Relaxed structures: Y2MoN2O2

In Y2MoN2O2 at 2.5 GPa, every Mo atom was replaced by Ti, V, Cr or W. Each began in the structure of Y2MoN2O2, and the atoms and the lattice relaxed at 2.5 GPa within its symmetry.

Y2MoN2O2 (P-6m2), at 2.5 GPa, spin-polarized, relaxed in r2SCAN:
{"group": "P-6m2", "cell": {"a": 3.361, "c": 9.626}, "sites": [["Mo", "1b", 0, 0, 0.5], ["N", "1a", 0, 0, 0], ["N", "1f", "2/3", "1/3", 0.5], ["O", "2g", 0, 0, 0.2809], ["Y", "2h", "1/3", "2/3", 0.1598]]}

Y2TiN2O2 (P-6m2), at 2.5 GPa, relaxed in PBE:
{"group": "P-6m2", "cell": {"a": 3.356, "c": 9.575}, "sites": [["N", "1a", 0, 0, 0], ["N", "1f", "2/3", "1/3", 0.5], ["O", "2g", 0, 0, 0.2851], ["Ti", "1b", 0, 0, 0.5], ["Y", "2h", "1/3", "2/3", 0.1614]]}

Y2VN2O2 (P-6m2), at 2.5 GPa, spin-polarized, relaxed in PBE:
{"group": "P-6m2", "cell": {"a": 3.313, "c": 9.516}, "sites": [["N", "1a", 0, 0, 0], ["N", "1f", "2/3", "1/3", 0.5], ["O", "2g", 0, 0, 0.2871], ["V", "1b", 0, 0, 0.5], ["Y", "2h", "1/3", "2/3", 0.1622]]}

Y2CrN2O2 (P-6m2), at 2.5 GPa, spin-polarized, relaxed in PBE:
{"group": "P-6m2", "cell": {"a": 3.297, "c": 9.473}, "sites": [["Cr", "1b", 0, 0, 0.5], ["N", "1a", 0, 0, 0], ["N", "1f", "2/3", "1/3", 0.5], ["O", "2g", 0, 0, 0.2884], ["Y", "2h", "1/3", "2/3", 0.1627]]}

Y2WN2O2 (P-6m2), at 2.5 GPa, relaxed in PBE:
{"group": "P-6m2", "cell": {"a": 3.38, "c": 9.589}, "sites": [["N", "1a", 0, 0, 0], ["N", "1f", "2/3", "1/3", 0.5], ["O", "2g", 0, 0, 0.2827], ["W", "1b", 0, 0, 0.5], ["Y", "2h", "1/3", "2/3", 0.1605]]}

Y2WN2O2 (P-6m2), at 2.5 GPa, relaxed in r2SCAN:
{"group": "P-6m2", "cell": {"a": 3.362, "c": 9.551}, "sites": [["N", "1a", 0, 0, 0], ["N", "1f", "2/3", "1/3", 0.5], ["O", "2g", 0, 0, 0.2829], ["W", "1b", 0, 0, 0.5], ["Y", "2h", "1/3", "2/3", 0.1606]]}
